Relaxed structures from a DFT study of interstitial H in amorphous In-Ga-Zn oxide (In:Ga:Zn = 2:3:1)

They can include metastable forms and reference structures, such as a clean host or a free molecule. Learned potentials proposed many of the starting structures, and made any amorphous part.

A periodic cell (Ga36HIn24O102Zn12, charge +1), relaxed in r2SCAN:
175
Lattice="13.1329 0 0 0 13.1329 0 0 0 13.1329" pbc="T T T"
O 3.849 1.932 0.312
O 9.595 3.732 0.286
Ga 5.015 9.158 0.426
Ga 9.98 1.885 0.454
O 12.51 9.064 0.469
Ga 3.927 12.292 0.503
In 7.455 3.651 0.56
In 7.526 7.117 0.591
O 10.294 11.519 0.631
O 0.448 0.04 0.683
Ga 7.094 0.013 0.807
Ga 12.801 1.65 0.928
O 11.825 5.304 0.877
O 3.619 5.093 1.008
In 8.261 10.28 0.984
O 8.231 1.485 1.176
Zn 2.693 6.769 1.205
In 12.566 7.238 1.228
O 4.798 10.858 1.202
O 6.57 8.813 1.442
O 2.004 10.649 1.417
O 0.798 2.999 1.458
O 9.354 6.716 1.545
O 11.157 0.998 1.683
Ga 10.039 4.957 1.728
O 3.793 8.335 1.729
O 5.831 3.185 1.884
Ga 4.401 1.608 2.04
O 7.442 11.808 2.045
O 3.361 13.104 2.055
O 6.144 6.275 2.167
Ga 11.045 12.238 2.155
O 0.998 6.256 2.25
O 5.95 0.636 2.417
O 8.349 4.265 2.521
Zn 13.043 4.477 2.497
In 1.317 12.381 2.467
Ga 2.889 9.682 2.69
O 9.337 9.81 2.709
In 4.59 4.674 2.832
O 12.518 11.287 2.793
Zn 5.397 7.926 2.956
Zn 9.846 8.017 3.023
In 5.597 11.698 3.136
In 7.262 2.217 3.188
O 3.545 2.731 3.245
O 11.86 8.041 3.242
O 11.136 4.836 3.289
O 1.435 8.828 3.535
O 9.852 12.42 3.577
O 0.861 0.876 3.726
In 7.547 5.836 3.716
Ga 1.828 2.401 3.844
Ga 1.681 6.989 3.833
Ga 12.825 9.682 3.804
O 3.384 6.277 3.868
O 4.162 10.244 3.852
O 0.972 3.959 4.074
Ga 8.79 10.882 4.099
O 8.918 2.12 4.325
O 5.804 4.903 4.489
Zn 11.858 6.525 4.501
O 8.812 7.286 4.458
O 6.962 10.656 4.489
O 1.858 11.69 4.48
Ga 10.104 0.798 4.595
O 5.701 7.848 4.848
O 11.472 2.093 4.897
In 10.207 3.797 4.94
O 4.721 12.623 4.871
O 6.158 2.365 5.019
O 0.583 6.47 5.18
Ga 3.471 11.342 5.365
Ga 1.367 0.082 5.49
O 8.323 4.715 5.504
O 12.647 10.081 5.548
In 4.524 1.353 5.614
Ga 5.987 9.508 5.583
O 2.437 1.732 5.661
Ga 1.055 4.774 5.71
In 4.55 6.176 5.662
O 9.675 10.525 5.682
Ga 6.734 3.829 6.026
O 11.079 5.586 5.952
Zn 9.277 6.382 6.124
O 10.365 0.139 6.303
In 11.489 11.529 6.33
O 4.385 10.089 6.44
O 2.712 4.563 6.533
O 13.046 0.266 6.597
Ga 11.548 1.669 6.709
Zn 8.869 9.199 6.653
O 0.142 3.625 6.892
O 2.57 12.3 6.907
O 5.68 5.012 7.014
O 3.494 7.195 7.125
O 7 9.331 7.126
O 10.429 3.324 7.182
Zn 1.897 2.758 7.313
O 7.453 2.63 7.447
O 9.436 7.664 7.499
Ga 3.658 8.924 7.619
O 4.754 1.286 7.695
In 11.93 4.907 7.828
Zn 1.357 11.115 7.898
O 0.541 6.281 8.082
O 1.913 9.297 8.102
Ga 8.938 3.404 8.241
In 2.619 5.691 8.345
O 12.561 11.475 8.32
O 11.615 1.366 8.493
Ga 6.222 1.878 8.638
O 8.318 5.103 8.584
Ga 13.018 0.197 8.658
Ga 0.81 7.978 8.727
O 1.424 1.413 8.772
In 3.382 0.248 8.886
In 6.276 5.49 8.91
Ga 6.633 9 8.88
Ga 9.035 6.755 9.033
O 4.779 8.934 9.109
O 10.829 5.911 9.222
O 2.462 3.776 9.305
O 7.189 7.329 9.44
O 5.869 3.496 9.501
O 12.516 8.698 9.601
O 4.343 5.823 9.71
O 1.949 11.989 9.684
O 4.663 11.852 9.843
O 7.022 0.652 9.865
O 9.268 2.697 9.922
O 7.598 10.194 9.961
Ga 1.111 2.757 10.142
Ga 4.149 3.631 10.122
O 1.999 7.159 10.074
Zn 12.213 10.658 10.063
O 12.53 3.535 10.163
Ga 11.477 7.311 10.21
O 4.153 1.689 10.415
O 9.741 7.873 10.409
O 12.498 0.179 10.529
In 11.186 1.852 10.477
In 4.002 7.796 10.671
Ga 3.238 11.089 10.709
Ga 8.064 1.744 10.935
In 6.421 11.837 10.911
Ga 8.992 9.435 10.958
O 10.405 10.66 11.083
O 2.945 9.479 11.476
Ga 1.129 6.497 11.557
O 12.399 6.502 11.559
O 1.46 1.967 11.74
O 0.086 10.941 11.749
H 6.542 9.393 11.844
In 0.971 12.974 11.781
O 9.594 1.026 11.858
O 4.19 4.047 11.894
O 5.662 9.809 11.881
Ga 5.023 1.69 12.037
O 1.229 4.744 12.048
Zn 9.694 12.246 11.999
O 6.785 2.389 12.095
In 12.251 4.404 12.153
O 2.853 12.154 12.199
O 4.746 7.306 12.53
O 7.824 11.967 12.475
O 8.338 8.872 12.592
O 11.747 2.391 12.657
O 6.797 5.406 12.729
Ga 4.939 5.469 12.795
Zn 11.584 10.461 12.813
O 5.508 13.106 12.755
In 1.312 9.641 12.852
O 1.525 7.528 13.004
In 2.4 3.385 13.125

A periodic cell (Ga36HIn24O102Zn12, charge +1), relaxed in HSE06:
175
Lattice="13.1329 0 0 0 13.1329 0 0 0 13.1329" pbc="T T T"
O 3.882 1.972 0.312
O 9.589 3.722 0.296
O 12.509 9.028 0.424
Ga 5.014 9.16 0.428
Ga 9.973 1.881 0.454
Ga 3.933 12.296 0.496
In 7.461 3.652 0.57
In 7.535 7.118 0.601
O 10.292 11.503 0.641
O 0.449 0.049 0.688
Ga 7.088 0.014 0.803
Ga 12.792 1.651 0.921
O 11.827 5.323 0.87
O 3.639 5.102 1.017
In 8.257 10.278 0.996
O 8.222 1.479 1.171
Zn 2.695 6.771 1.192
In 12.573 7.239 1.244
O 4.774 10.856 1.208
O 0.779 3.014 1.415
O 6.571 8.81 1.429
O 1.979 10.636 1.418
O 9.361 6.713 1.522
O 11.151 0.986 1.671
Ga 10.048 4.959 1.718
O 3.797 8.337 1.731
O 5.855 3.192 1.904
Ga 4.399 1.608 2.037
O 7.415 11.801 2.025
O 3.345 13.121 2.026
O 6.161 6.284 2.177
Ga 11.037 12.238 2.161
O 1.004 6.27 2.256
O 5.94 0.635 2.426
O 8.368 4.261 2.517
Zn 13.064 4.469 2.495
In 1.317 12.385 2.461
Ga 2.891 9.686 2.68
O 9.31 9.812 2.726
In 4.596 4.675 2.835
O 12.515 11.286 2.781
Zn 5.414 7.932 2.955
Zn 9.843 8.017 3.003
In 5.6 11.695 3.137
In 7.244 2.203 3.197
O 3.543 2.749 3.211
O 11.862 8.048 3.231
O 11.142 4.819 3.279
O 1.443 8.83 3.544
O 9.851 12.415 3.59
O 0.889 0.878 3.729
In 7.555 5.801 3.699
Ga 1.695 6.994 3.839
Ga 12.834 9.69 3.801
O 4.16 10.255 3.841
Ga 1.864 2.392 3.873
O 3.389 6.273 3.888
O 0.988 3.941 4.074
Ga 8.799 10.876 4.129
O 8.896 2.107 4.324
O 8.807 7.252 4.413
O 5.806 4.914 4.484
Zn 11.87 6.504 4.473
O 6.967 10.677 4.504
O 1.858 11.692 4.464
Ga 10.081 0.792 4.614
O 11.439 2.09 4.905
In 10.193 3.793 4.93
O 5.704 7.882 4.853
O 4.722 12.612 4.869
O 6.132 2.375 5.028
O 0.585 6.451 5.164
Ga 3.463 11.338 5.354
Ga 1.374 0.076 5.489
O 8.324 4.702 5.5
O 12.631 10.104 5.534
Ga 5.983 9.535 5.597
In 4.551 1.313 5.656
O 2.471 1.718 5.662
Ga 1.064 4.764 5.702
In 4.589 6.213 5.652
O 9.675 10.54 5.717
O 11.061 5.588 5.925
Ga 6.734 3.831 6.029
Zn 9.272 6.402 6.09
O 10.371 0.135 6.314
In 11.496 11.538 6.345
O 4.362 10.075 6.43
O 13.052 0.276 6.595
O 2.692 4.534 6.558
Ga 11.54 1.675 6.714
Zn 8.851 9.25 6.723
O 0.124 3.633 6.879
O 2.567 12.294 6.887
O 5.703 5.043 6.998
O 3.499 7.18 7.115
O 10.424 3.332 7.181
O 6.978 9.381 7.152
Zn 1.878 2.754 7.309
O 7.448 2.638 7.459
O 9.388 7.662 7.485
Ga 3.647 8.908 7.613
O 4.775 1.244 7.719
In 11.921 4.937 7.775
Zn 1.372 11.11 7.9
O 0.546 6.282 8.066
O 1.904 9.281 8.088
Ga 8.941 3.407 8.25
In 2.615 5.683 8.335
O 12.571 11.487 8.324
O 11.624 1.371 8.495
O 8.306 5.09 8.632
Ga 13.026 0.207 8.656
Ga 6.228 1.879 8.653
Ga 0.804 7.969 8.724
O 1.44 1.413 8.771
In 3.394 0.252 8.917
In 6.263 5.489 8.903
Ga 6.611 8.999 8.895
Ga 9.021 6.751 9.021
O 4.758 8.924 9.111
O 10.83 5.926 9.17
O 2.454 3.787 9.329
O 7.172 7.325 9.417
O 5.841 3.504 9.48
O 12.507 8.682 9.595
O 4.333 5.834 9.689
O 1.977 11.986 9.671
O 7.029 0.659 9.878
O 9.28 2.677 9.917
O 4.673 11.858 9.871
O 7.592 10.178 9.977
Ga 4.137 3.64 10.13
O 1.985 7.15 10.072
Zn 12.213 10.643 10.062
Ga 1.117 2.745 10.151
O 12.543 3.512 10.206
Ga 11.467 7.293 10.2
O 4.163 1.697 10.425
O 9.732 7.86 10.4
O 12.529 0.206 10.526
In 11.197 1.855 10.477
In 3.973 7.787 10.665
Ga 3.242 11.088 10.717
Ga 8.08 1.741 10.943
In 6.434 11.833 10.909
Ga 8.992 9.42 10.968
O 10.4 10.649 11.084
O 12.397 6.465 11.523
O 2.931 9.478 11.465
Ga 1.118 6.492 11.556
O 1.482 1.959 11.745
H 6.537 9.405 11.849
O 0.088 10.944 11.751
In 0.971 12.975 11.798
O 9.605 1.02 11.858
O 4.183 4.078 11.89
O 5.665 9.827 11.899
Ga 5.041 1.697 12.038
Zn 9.687 12.235 12.012
O 6.799 2.402 12.091
O 1.238 4.752 12.076
In 12.281 4.389 12.176
O 2.849 12.153 12.201
O 4.735 7.312 12.512
O 7.816 11.975 12.469
O 8.349 8.878 12.609
O 11.737 2.394 12.662
O 6.797 5.413 12.758
Ga 4.943 5.482 12.799
In 1.307 9.636 12.847
Zn 11.582 10.449 12.815
O 5.508 13.116 12.764
O 1.528 7.529 12.991
In 2.408 3.384 13.121

A periodic cell (Ga36HIn24O102Zn12, charge -1), relaxed in r2SCAN:
175
Lattice="13.1329 0 0 0 13.1329 0 0 0 13.1329" pbc="T T T"
O 9.541 3.733 0.244
O 3.799 1.912 0.317
Ga 5.064 9.318 0.317
Ga 9.946 1.892 0.417
In 7.37 7.179 0.445
In 7.401 3.675 0.52
O 12.44 9.115 0.514
Ga 3.955 12.335 0.514
O 0.444 0.023 0.608
O 10.255 11.537 0.615
Ga 7.07 0.017 0.823
Ga 12.794 1.637 0.807
O 11.736 5.351 0.794
O 3.61 5.152 0.951
In 8.276 10.305 1.002
In 12.595 7.233 1.144
O 8.212 1.484 1.168
Zn 2.654 6.804 1.196
O 4.794 10.93 1.317
O 0.744 2.995 1.409
O 6.567 8.926 1.407
O 1.957 10.631 1.405
O 11.15 1 1.61
O 9.158 6.668 1.567
O 3.797 8.376 1.617
Ga 9.986 4.969 1.665
O 5.795 3.179 1.854
Ga 4.377 1.626 2.046
O 3.321 0.003 2.062
O 6.113 6.337 2.126
O 7.463 11.839 2.083
Ga 11.03 12.257 2.125
O 0.965 6.199 2.238
O 5.92 0.645 2.449
In 1.299 12.386 2.421
O 8.311 4.208 2.506
Zn 12.999 4.447 2.47
Ga 2.89 9.675 2.644
O 9.352 9.82 2.733
In 4.59 4.717 2.76
O 12.502 11.302 2.75
Zn 5.4 8.021 2.879
Zn 9.816 7.998 2.942
In 7.251 2.231 3.158
O 3.491 2.791 3.187
O 11.096 4.819 3.222
O 11.832 8.012 3.176
In 5.602 11.691 3.17
O 1.412 8.797 3.474
In 7.56 5.87 3.61
O 9.872 12.416 3.583
O 0.854 0.851 3.717
Ga 12.792 9.663 3.713
Ga 1.814 2.382 3.835
O 3.366 6.285 3.837
Ga 1.648 6.961 3.808
O 4.138 10.185 3.867
O 0.902 3.91 4.066
Ga 8.797 10.881 4.12
O 8.874 2.09 4.349
O 5.817 4.923 4.417
O 8.824 7.284 4.428
Zn 11.819 6.523 4.452
O 6.965 10.652 4.52
O 1.851 11.658 4.452
Ga 10.094 0.794 4.608
O 11.453 2.103 4.84
O 5.729 7.871 4.785
In 10.168 3.79 4.888
O 4.709 12.564 4.904
O 6.102 2.372 4.975
O 0.541 6.43 5.138
O 8.302 4.717 5.447
Ga 3.439 11.279 5.374
Ga 1.382 0.038 5.474
O 12.559 10.042 5.454
In 4.528 1.301 5.632
O 2.446 1.693 5.629
In 4.596 6.222 5.587
Ga 5.981 9.498 5.604
Ga 0.97 4.729 5.7
O 9.63 10.562 5.741
O 11.057 5.566 5.904
Ga 6.716 3.829 5.963
Zn 9.251 6.371 6.09
O 10.407 0.154 6.301
In 11.507 11.53 6.3
O 2.61 4.478 6.535
O 4.371 10.038 6.46
O 13.059 0.279 6.568
Ga 11.626 1.731 6.662
Zn 8.853 9.201 6.691
O 0.046 3.517 6.851
O 2.551 12.256 6.903
O 5.661 5.007 6.95
O 10.401 3.32 7.136
O 3.488 7.145 7.066
O 6.973 9.286 7.159
Zn 1.862 2.706 7.29
O 7.425 2.609 7.397
O 9.443 7.64 7.477
Ga 3.62 8.864 7.628
O 4.735 1.26 7.698
In 11.886 4.881 7.804
O 0.476 6.23 7.947
O 1.848 9.24 7.97
Zn 1.421 11.101 8.046
Ga 8.913 3.371 8.194
In 2.588 5.657 8.3
O 12.57 11.471 8.297
O 11.613 1.38 8.45
O 8.319 5.087 8.51
Ga 13.001 0.196 8.624
Ga 6.216 1.844 8.621
Ga 0.75 7.927 8.641
O 1.423 1.388 8.757
In 3.395 0.205 8.943
In 6.274 5.457 8.853
Ga 6.581 8.954 8.922
Ga 9.036 6.733 9.015
O 4.728 8.836 9.13
O 10.811 5.877 9.236
O 2.44 3.764 9.314
O 7.193 7.28 9.411
O 5.88 3.469 9.465
O 12.449 8.682 9.484
O 4.347 5.735 9.643
O 4.69 11.848 9.748
O 7.033 0.628 9.831
O 2.014 11.94 9.775
O 9.259 2.684 9.881
O 1.939 7.091 9.905
O 7.54 10.13 10.005
Zn 12.171 10.621 10.02
Ga 1.105 2.733 10.137
O 12.527 3.529 10.114
Ga 4.152 3.651 10.09
Ga 11.485 7.292 10.204
O 4.154 1.689 10.405
In 11.183 1.848 10.442
O 9.735 7.851 10.401
O 12.501 0.188 10.493
In 3.936 7.727 10.737
Ga 8.052 1.729 10.898
Ga 3.485 10.942 10.859
Ga 8.94 9.39 10.989
O 10.345 10.65 11.044
In 6.372 11.773 10.955
O 2.648 9.351 11.271
O 12.514 6.51 11.481
Ga 1.319 6.453 11.556
O 1.444 1.921 11.726
O 13.13 10.932 11.713
In 1.019 12.896 11.691
O 9.576 1.014 11.828
O 5.108 10.242 11.835
O 4.272 3.945 11.896
H 3.173 6.287 11.88
Ga 5.006 1.784 12.041
O 1.195 4.683 12.044
Zn 9.644 12.234 11.967
O 6.801 2.389 12.065
In 12.232 4.447 12.084
O 2.86 12.059 12.247
O 5.188 7.504 12.463
O 7.792 11.947 12.501
O 11.706 2.426 12.594
O 6.716 5.378 12.68
Ga 4.838 5.579 12.657
O 8.486 8.847 12.675
O 5.504 0.049 12.787
In 1.244 9.657 12.821
Zn 11.51 10.45 12.772
In 2.385 3.371 13.112
O 1.374 7.533 13.068

A periodic cell (Ga36HIn24O102Zn12, charge -1), relaxed in HSE06:
175
Lattice="13.1329 0 0 0 13.1329 0 0 0 13.1329" pbc="T T T"
O 3.836 1.963 0.317
O 9.544 3.719 0.261
Ga 5.057 9.309 0.321
Ga 9.944 1.883 0.417
In 7.417 3.67 0.535
In 7.396 7.18 0.465
O 12.43 9.091 0.485
Ga 3.961 12.329 0.508
O 0.446 0.03 0.608
O 10.25 11.524 0.625
Ga 7.065 0.02 0.824
Ga 12.789 1.636 0.8
O 11.738 5.369 0.779
O 3.636 5.168 0.958
In 8.27 10.305 1.011
O 8.207 1.479 1.167
Zn 2.652 6.807 1.165
In 12.6 7.232 1.152
O 4.779 10.926 1.327
O 0.734 3.004 1.372
O 6.566 8.921 1.389
O 1.942 10.625 1.398
O 9.184 6.668 1.542
O 11.148 0.987 1.6
O 3.796 8.378 1.615
Ga 10.001 4.97 1.658
O 5.822 3.19 1.874
O 3.308 0.021 2.027
Ga 4.378 1.626 2.041
O 6.131 6.345 2.136
O 7.439 11.834 2.068
Ga 11.023 12.254 2.13
O 0.972 6.21 2.241
In 1.299 12.39 2.412
O 5.913 0.647 2.459
O 8.334 4.206 2.511
Zn 13.029 4.437 2.472
Ga 2.891 9.682 2.634
O 9.32 9.817 2.746
O 12.5 11.301 2.738
In 4.592 4.717 2.766
Zn 5.408 8.021 2.879
Zn 9.816 7.998 2.93
In 7.234 2.223 3.171
O 3.494 2.803 3.16
O 11.11 4.802 3.211
O 11.836 8.02 3.169
In 5.604 11.687 3.17
O 1.419 8.8 3.477
In 7.561 5.836 3.602
O 9.868 12.41 3.592
O 0.883 0.853 3.717
Ga 12.8 9.671 3.712
Ga 1.662 6.966 3.806
Ga 1.853 2.372 3.861
O 3.373 6.283 3.855
O 4.137 10.191 3.856
O 0.927 3.892 4.069
Ga 8.804 10.874 4.144
O 8.854 2.076 4.347
O 5.814 4.93 4.414
Zn 11.834 6.502 4.422
O 8.816 7.25 4.387
O 1.852 11.659 4.426
O 6.967 10.669 4.534
Ga 10.073 0.786 4.622
O 11.421 2.1 4.847
O 5.729 7.898 4.793
In 10.156 3.785 4.874
O 4.709 12.552 4.898
O 6.079 2.377 4.991
O 0.547 6.411 5.118
O 8.302 4.701 5.446
O 12.55 10.068 5.442
Ga 3.43 11.273 5.361
Ga 1.387 0.03 5.469
O 2.48 1.68 5.629
In 4.624 6.25 5.582
Ga 5.973 9.52 5.615
In 4.553 1.26 5.673
Ga 0.984 4.722 5.693
O 9.633 10.566 5.765
O 11.04 5.566 5.875
Ga 6.716 3.828 5.97
Zn 9.248 6.386 6.059
O 10.414 0.145 6.305
In 11.509 11.532 6.316
O 4.348 10.023 6.45
O 13.069 0.295 6.565
O 2.595 4.46 6.56
Ga 11.618 1.733 6.665
Zn 8.828 9.244 6.75
O 0.035 3.53 6.839
O 5.687 5.038 6.935
O 2.542 12.244 6.87
O 10.398 3.327 7.135
O 3.491 7.133 7.061
O 6.948 9.332 7.183
Zn 1.846 2.697 7.284
O 7.423 2.615 7.41
O 9.398 7.64 7.462
Ga 3.608 8.85 7.626
O 4.751 1.221 7.724
In 11.876 4.912 7.748
O 0.473 6.238 7.924
O 1.841 9.234 7.962
Zn 1.438 11.104 8.041
Ga 8.918 3.373 8.202
In 2.575 5.656 8.296
O 12.579 11.485 8.298
O 11.619 1.384 8.45
Ga 13.01 0.208 8.62
Ga 6.221 1.848 8.635
O 8.307 5.073 8.554
Ga 0.738 7.926 8.628
O 1.439 1.39 8.758
In 6.263 5.456 8.846
Ga 6.556 8.95 8.935
In 3.411 0.221 8.998
Ga 9.022 6.729 9.001
O 4.705 8.827 9.137
O 10.811 5.891 9.181
O 2.431 3.779 9.339
O 5.855 3.477 9.445
O 7.176 7.276 9.387
O 12.435 8.67 9.474
O 4.336 5.74 9.624
O 7.035 0.639 9.845
O 2.035 11.945 9.768
O 4.698 11.854 9.779
O 9.271 2.665 9.878
O 1.917 7.092 9.89
O 7.53 10.11 10.024
Zn 12.17 10.611 10.015
Ga 1.11 2.725 10.145
Ga 4.144 3.68 10.1
O 12.537 3.507 10.153
Ga 11.476 7.274 10.188
O 4.16 1.71 10.422
In 11.192 1.85 10.442
O 9.726 7.834 10.394
O 12.528 0.211 10.489
In 3.906 7.713 10.738
Ga 8.065 1.727 10.906
Ga 3.484 10.941 10.873
Ga 8.94 9.373 10.995
O 10.338 10.64 11.043
In 6.375 11.753 10.965
O 2.647 9.353 11.288
O 12.51 6.476 11.443
Ga 1.306 6.451 11.545
O 1.465 1.915 11.728
O 13.13 10.935 11.712
In 1.018 12.896 11.701
O 9.584 1.007 11.829
O 4.28 3.988 11.894
H 3.132 6.31 11.869
O 5.102 10.25 11.855
Ga 5.027 1.792 12.043
Zn 9.633 12.223 11.978
O 6.815 2.405 12.065
In 12.257 4.432 12.102
O 1.201 4.69 12.067
O 2.862 12.073 12.242
O 5.171 7.487 12.45
O 7.781 11.949 12.499
O 11.7 2.424 12.598
O 6.748 5.385 12.719
Ga 4.878 5.582 12.685
O 8.492 8.854 12.687
O 5.504 0.061 12.801
In 1.227 9.651 12.819
Zn 11.503 10.443 12.77
In 2.392 3.372 13.102
O 1.349 7.532 13.059

A periodic cell (Ga36HIn24O102Zn12, charge +1), relaxed in r2SCAN:
175
Lattice="13.1329 0 0 0 13.1329 0 0 0 13.1329" pbc="T T T"
O 3.931 2.054 0.332
Ga 5.104 9.141 0.284
Ga 9.955 1.898 0.495
O 9.55 3.73 0.453
O 12.525 9.143 0.523
Ga 3.92 12.097 0.523
O 0.437 0.069 0.606
In 7.433 3.63 0.625
O 10.311 11.659 0.591
O 6.894 8.795 0.71
Ga 12.804 1.685 0.827
O 11.847 5.316 0.848
Ga 7.082 13.097 0.85
O 3.609 5.125 1.016
In 7.486 6.83 1.016
In 8.36 10.338 0.978
Zn 2.68 6.814 1.13
O 8.194 1.455 1.22
O 9.635 7.043 1.225
In 12.548 7.276 1.187
O 2.076 10.721 1.264
O 4.939 10.798 1.307
O 0.783 3.025 1.406
O 3.781 8.382 1.622
O 11.186 1.073 1.687
Ga 10.05 5.174 1.675
Ga 4.313 1.523 2.034
O 5.931 3.196 2.016
O 3.308 13.066 1.975
O 7.499 11.809 2.141
Ga 11.062 12.314 2.122
O 0.992 6.282 2.218
O 8.212 5.063 2.272
O 5.865 0.557 2.433
O 5.914 6.552 2.41
In 1.284 12.411 2.389
Zn 13.043 4.504 2.453
Ga 2.849 9.722 2.568
O 9.393 9.876 2.73
O 12.525 11.34 2.729
In 4.589 4.664 2.793
Zn 9.871 8.065 2.984
O 3.515 2.734 3.184
O 11.866 8.077 3.222
In 5.636 11.567 3.183
In 7.145 2.012 3.264
O 11.091 4.959 3.261
Zn 4.804 7.899 3.328
O 1.39 8.884 3.422
O 9.877 12.492 3.559
O 0.877 0.868 3.716
Ga 12.792 9.736 3.738
Ga 1.622 7.06 3.788
O 4.138 10.029 3.833
Ga 1.825 2.404 3.856
O 3.38 6.462 3.89
O 0.969 3.975 4.045
In 7.283 6.1 4.013
O 8.951 2.27 4.1
Ga 8.809 10.933 4.105
O 1.889 11.651 4.373
Ga 10.133 0.927 4.492
O 5.673 4.805 4.534
Zn 11.839 6.576 4.479
O 8.846 7.382 4.454
O 6.985 10.527 4.511
O 11.463 2.232 4.843
In 10.173 3.912 4.91
O 4.715 12.495 4.855
O 6.15 2.239 5.103
O 0.564 6.498 5.144
O 5.78 7.687 5.053
Ga 3.438 11.222 5.338
Ga 1.384 0.022 5.447
O 8.246 4.766 5.492
O 12.586 10.15 5.469
O 2.461 1.706 5.641
In 4.516 1.194 5.693
Ga 0.995 4.795 5.684
Ga 6.065 9.413 5.694
O 9.645 10.65 5.729
In 4.386 5.979 5.765
O 11.08 5.629 5.949
Ga 6.716 3.758 6.051
Zn 9.318 6.459 6.108
O 10.361 0.264 6.207
In 11.498 11.639 6.279
O 4.399 10.001 6.409
O 13.041 0.307 6.522
O 2.674 4.589 6.486
Ga 11.56 1.75 6.651
Zn 8.919 9.3 6.726
O 2.555 12.238 6.822
O 0.125 3.615 6.864
O 5.628 4.883 7.053
O 10.399 3.372 7.151
O 3.431 7.148 7.161
O 7.051 9.424 7.247
Zn 1.882 2.725 7.274
O 7.462 2.595 7.462
O 9.424 7.71 7.508
Ga 3.622 8.884 7.603
O 4.742 1.267 7.75
In 11.908 4.893 7.843
O 0.471 6.277 8.007
O 1.859 9.268 7.986
Zn 1.413 11.13 7.995
Ga 8.93 3.411 8.246
O 12.586 11.523 8.264
O 11.606 1.406 8.436
In 2.538 5.658 8.375
O 8.282 5.103 8.545
Ga 13.009 0.235 8.601
O 1.428 1.401 8.735
Ga 6.234 1.85 8.674
Ga 0.76 7.979 8.672
In 6.235 5.467 8.916
In 3.404 0.237 8.993
Ga 8.986 6.755 9.011
Ga 6.596 8.977 8.962
O 4.741 8.919 9.09
O 10.775 5.91 9.212
O 2.457 3.726 9.254
O 7.157 7.289 9.421
O 5.869 3.474 9.54
O 12.466 8.713 9.543
O 4.305 5.823 9.682
O 2.005 11.979 9.726
O 4.71 11.867 9.773
O 7.011 0.659 9.915
O 9.263 2.721 9.93
O 1.908 7.061 9.999
Zn 12.211 10.721 10.003
Ga 1.092 2.73 10.116
Ga 4.131 3.611 10.118
O 12.527 3.554 10.105
O 7.524 10.096 10.145
Ga 11.437 7.327 10.162
In 11.174 1.86 10.447
O 9.694 7.893 10.385
O 12.536 0.251 10.477
O 4.138 1.691 10.472
In 3.866 7.822 10.629
O 10.376 10.896 10.812
Ga 3.437 10.959 10.788
Ga 9.123 9.548 10.855
Ga 8.04 1.774 10.95
O 2.515 9.407 11.086
In 6.33 11.704 11.05
Ga 1.071 6.502 11.531
O 12.337 6.528 11.533
O 1.453 1.963 11.723
O 13.094 10.979 11.733
In 1.013 12.923 11.707
O 4.055 4.139 11.846
O 4.999 10.121 11.819
O 9.554 1.077 11.89
Zn 9.673 12.305 11.947
O 1.188 4.755 12.026
Ga 5.045 1.624 12.064
O 6.769 2.406 12.129
In 12.233 4.423 12.108
O 2.898 12.115 12.175
O 4.631 7.334 12.462
O 7.827 11.886 12.54
O 11.698 2.437 12.606
Ga 4.859 5.514 12.726
O 9.514 9.218 12.703
In 1.246 9.667 12.742
Zn 11.468 10.425 12.794
O 5.509 13.068 12.812
O 6.684 5.384 12.858
O 1.46 7.542 12.966
H 9.627 8.297 13.043
In 2.384 3.396 13.094
